Relaxed crystal structures

BaNiSi2O6 (C2/c), relaxed in r2SCAN+U:
{"group": "C2/c", "cell": {"a": 9.929, "b": 9.549, "c": 5.299, "beta": 103.76}, "sites": [["Ba", "4e", 0, 0.2998, 0.25], ["Ni", "4e", 0, 0.9094, 0.25], ["Si", "8f", 0.2797, 0.088, 0.1933], ["O", "8f", 0.1133, 0.0695, 0.1256], ["O", "8f", 0.3482, 0.2388, 0.2621], ["O", "8f", 0.3403, 0.0104, 0.9613]]}

NiSb2Si2O10 (P21/c), relaxed in r2SCAN+U:
{"group": "P2_1/c", "cell": {"a": 7.494, "b": 7.582, "c": 7.348, "beta": 120.18}, "sites": [["Ni", "2a", 0, 0, 0], ["Sb", "4e", 0.739, 0.2339, 0.5093], ["Si", "4e", 0.2471, 0.1227, 0.7481], ["O", "4e", 0.7649, 0.1569, 0.7743], ["O", "4e", 0.78, 0.0073, 0.0892], ["O", "4e", 0.445, 0.249, 0.8686], ["O", "4e", 0.2565, 0.0064, 0.5695], ["O", "4e", 0.0497, 0.2434, 0.1463]]}

NiSb2Si2O10 (P-1), relaxed in r2SCAN+U:
{"group": "P-1", "cell": {"a": 5.486, "b": 5.204, "c": 7.338, "alpha": 109.9, "beta": 111.92, "gamma": 90.71}, "sites": [["Ni", "1a", 0, 0, 0], ["Sb", "1d", 0.5, 0, 0], ["Sb", "1f", 0.5, 0, 0.5], ["Si", "2i", 0.1189, 0.3636, 0.7329], ["O", "2i", 0.6208, 0.9359, 0.7712], ["O", "2i", 0.7747, 0.7673, 0.0794], ["O", "2i", 0.815, 0.2965, 0.1538], ["O", "2i", 0.2773, 0.2652, 0.5837], ["O", "2i", 0.199, 0.7042, 0.376]]}

LiNi3Si2O8 (R-3m), relaxed in r2SCAN+U:
{"group": "R-3m", "cell": {"a": 5.676, "c": 13.642}, "sites": [["Li", "3a", 0, 0, 0], ["Ni", "9d", 0.5, 0, 0.5], ["Si", "6c", 0, 0, 0.379], ["O", "6c", 0, 0, 0.257], ["O", "18h", 0.1593, 0.8407, 0.583]]}

LiNi3Si2O8 (C2/m), relaxed in HSE06:
{"group": "C2/m", "cell": {"a": 9.712, "b": 5.722, "c": 5.6, "beta": 125.84}, "sites": [["Li", "2a", 0, 0, 0], ["Ni", "2c", 0, 0, 0.5], ["Ni", "4f", 0.25, 0.25, 0.5], ["Si", "4i", 0.3814, 0, 0.1388], ["O", "4i", 0.2582, 0, 0.7739], ["O", "4i", 0.2595, 0, 0.2565], ["O", "8j", 0.9998, 0.2624, 0.2536]]}

Li3Ni8Si4O20 (P-1), relaxed in r2SCAN+U:
{"group": "P-1", "cell": {"a": 5.73, "b": 12.251, "c": 5.596, "alpha": 103.47, "beta": 60.01, "gamma": 83.29}, "sites": [["Li", "1a", 0, 0, 0], ["Li", "2i", 0.4071, 0.3994, -0.005], ["Ni", "1b", 0, 0, 0.5], ["Ni", "1f", 0.5, 0, 0.5], ["Ni", "2i", 0.7021, 0.2006, 0.498], ["Ni", "2i", 0.9195, 0.3963, 0.4859], ["Ni", "2i", 0.3993, 0.399, 0.4986], ["Si", "2i", 0.394, 0.1487, 0.1327], ["Si", "2i", 0.016, 0.253, 0.86], ["O", "2i", 0.5889, 0.1045, 0.7703], ["O", "2i", 0.0962, 0.1106, 0.7515], ["O", "2i", 0.1116, 0.1032, 0.2481], ["O", "2i", 0.5862, 0.105, 0.2491], ["O", "2i", 0.8234, 0.3037, 0.2305], ["O", "2i", 0.2975, 0.2958, 0.2489], ["O", "2i", 0.2926, 0.3019, 0.7524], ["O", "2i", 0.822, 0.3047, 0.7447], ["O", "2i", 1.0031, 0.501, 0.2854], ["O", "2i", 0.4453, 0.514, 0.2931]]}

Li6Ni13Si6O32 (P-1), relaxed in r2SCAN+U:
{"group": "P-1", "cell": {"a": 5.718, "b": 19.525, "c": 5.621, "alpha": 106.77, "beta": 59.73, "gamma": 90.54}, "sites": [["Li", "2i", 0.2597, 0.1247, -0.0074], ["Li", "2i", 0.7737, 0.3688, -0.022], ["Li", "1c", 0, 0.5, 0], ["Li", "1e", 0.5, 0.5, 0], ["Ni", "1f", 0.5, 0, 0.5], ["Ni", "2i", 0.7587, 0.1251, 0.4925], ["Ni", "2i", 0.2597, 0.1252, 0.4921], ["Ni", "2i", 0.0197, 0.2493, 0.4816], ["Ni", "2i", 0.7524, 0.372, 0.48], ["Ni", "2i", 0.269, 0.3731, 0.4784], ["Ni", "1h", 0.5, 0.5, 0.5], ["Ni", "1g", 0, 0.5, 0.5], ["Si", "2i", 0.8213, 0.0301, 0.8612], ["Si", "2i", 0.6997, 0.2172, 0.121], ["Si", "2i", 0.336, 0.2824, 0.8477], ["O", "2i", 0.64, 0.0607, 0.2247], ["O", "2i", 0.1275, 0.0592, 0.2485], ["O", "2i", 0.1176, 0.0603, 0.7456], ["O", "2i", 0.642, 0.0604, 0.7449], ["O", "2i", 0.878, 0.1899, 0.7596], ["O", "2i", 0.3894, 0.1936, 0.7392], ["O", "2i", 0.4028, 0.1893, 0.2369], ["O", "2i", 0.8788, 0.1889, 0.2375], ["O", "2i", 0.1585, 0.3133, 0.2126], ["O", "2i", 0.647, 0.308, 0.234], ["O", "2i", 0.6322, 0.3138, 0.7311], ["O", "2i", 0.1556, 0.3131, 0.7341], ["O", "2i", 0.8347, 0.4382, 0.2692], ["O", "2i", 0.3603, 0.4456, 0.2847], ["O", "2i", 0.376, 0.4383, 0.7179], ["O", "2i", 0.8782, 0.4335, 0.7045]]}

Li6Ni13Si6O32 (C2/m), relaxed in r2SCAN+U:
{"group": "C2/m", "cell": {"a": 9.781, "b": 5.657, "c": 19.738, "beta": 110.11}, "sites": [["Li", "4i", 0.2495, 0, 0.1247], ["Li", "4i", 0.7443, 0, 0.3666], ["Li", "4f", 0.25, 0.25, 0.5], ["Ni", "2a", 0, 0, 0], ["Ni", "8j", 0.9988, 0.2493, 0.1247], ["Ni", "4i", 0.4996, 0, 0.2491], ["Ni", "8j", 0.992, 0.2443, 0.3711], ["Ni", "2c", 0, 0, 0.5], ["Ni", "2d", 0, 0.5, 0.5], ["Si", "4i", 0.681, 0, 0.03], ["Si", "4i", 0.8148, 0, 0.2164], ["Si", "4i", 0.1806, 0, 0.2811], ["O", "4i", 0.8625, 0, 0.0602], ["O", "4i", 0.3757, 0, 0.059], ["O", "8j", 0.1235, 0.2607, 0.0601], ["O", "4i", 0.6342, 0, 0.1882], ["O", "4i", 0.124, 0, 0.1921], ["O", "8j", 0.8737, 0.2391, 0.1885], ["O", "4i", 0.364, 0, 0.3114], ["O", "4i", 0.8703, 0, 0.3063], ["O", "8j", 0.1263, 0.2383, 0.3119], ["O", "8j", 0.8881, 0.2469, 0.4463], ["O", "4i", 0.1034, 0, 0.4374], ["O", "4i", 0.6017, 0, 0.4352]]}

Li6Ni13Si6O32 (C2/m), relaxed in r2SCAN:
{"group": "C2/m", "cell": {"a": 9.766, "b": 5.639, "c": 19.663, "beta": 110.27}, "sites": [["Li", "4i", 0.2504, 0, 0.1247], ["Li", "4i", 0.7456, 0, 0.367], ["Li", "4f", 0.25, 0.25, 0.5], ["Ni", "2a", 0, 0, 0], ["Ni", "8j", 0.9998, 0.2492, 0.1246], ["Ni", "4i", 0.5016, 0, 0.2491], ["Ni", "8j", 0.9931, 0.2437, 0.3712], ["Ni", "2c", 0, 0, 0.5], ["Ni", "2d", 0, 0.5, 0.5], ["Si", "4i", 0.6802, 0, 0.0298], ["Si", "4i", 0.8173, 0, 0.2165], ["Si", "4i", 0.1816, 0, 0.2807], ["O", "4i", 0.862, 0, 0.06], ["O", "4i", 0.3776, 0, 0.0598], ["O", "8j", 0.1228, 0.2596, 0.0601], ["O", "4i", 0.6365, 0, 0.1886], ["O", "4i", 0.1244, 0, 0.1913], ["O", "8j", 0.8763, 0.2399, 0.1885], ["O", "4i", 0.3659, 0, 0.3114], ["O", "4i", 0.8735, 0, 0.3071], ["O", "8j", 0.1274, 0.2389, 0.3118], ["O", "8j", 0.8877, 0.2468, 0.446], ["O", "4i", 0.1031, 0, 0.4369], ["O", "4i", 0.5991, 0, 0.4336]]}

Li6Ni13Si6O32 (C2/m), relaxed in r2SCAN+U:
{"group": "C2/m", "cell": {"a": 9.783, "b": 5.661, "c": 18.612, "beta": 95.84}, "sites": [["Li", "4i", 0.1872, 0, 0.1248], ["Li", "4i", 0.5603, 0, 0.3684], ["Li", "4h", 0, 0.241, 0.5], ["Ni", "2a", 0, 0, 0], ["Ni", "8j", 0.9366, 0.2495, 0.1247], ["Ni", "4i", 0.3752, 0, 0.2494], ["Ni", "8j", 0.8066, 0.2429, 0.3709], ["Ni", "4i", 0.7518, 0, 0.502], ["Si", "4i", 0.6661, 0, 0.03], ["Si", "4i", 0.707, 0, 0.2165], ["Si", "4i", 0.0401, 0, 0.2809], ["O", "4i", 0.8325, 0, 0.0602], ["O", "4i", 0.3464, 0, 0.0591], ["O", "8j", 0.0935, 0.2609, 0.0602], ["O", "4i", 0.5405, 0, 0.1886], ["O", "4i", 0.0276, 0, 0.1918], ["O", "8j", 0.7797, 0.239, 0.1887], ["O", "4i", 0.2078, 0, 0.3111], ["O", "4i", 0.7177, 0, 0.3068], ["O", "8j", 0.9705, 0.2379, 0.3121], ["O", "8j", 0.6649, 0.2396, 0.4465], ["O", "4i", 0.8851, 0, 0.4394], ["O", "4i", 0.3831, 0, 0.4325]]}
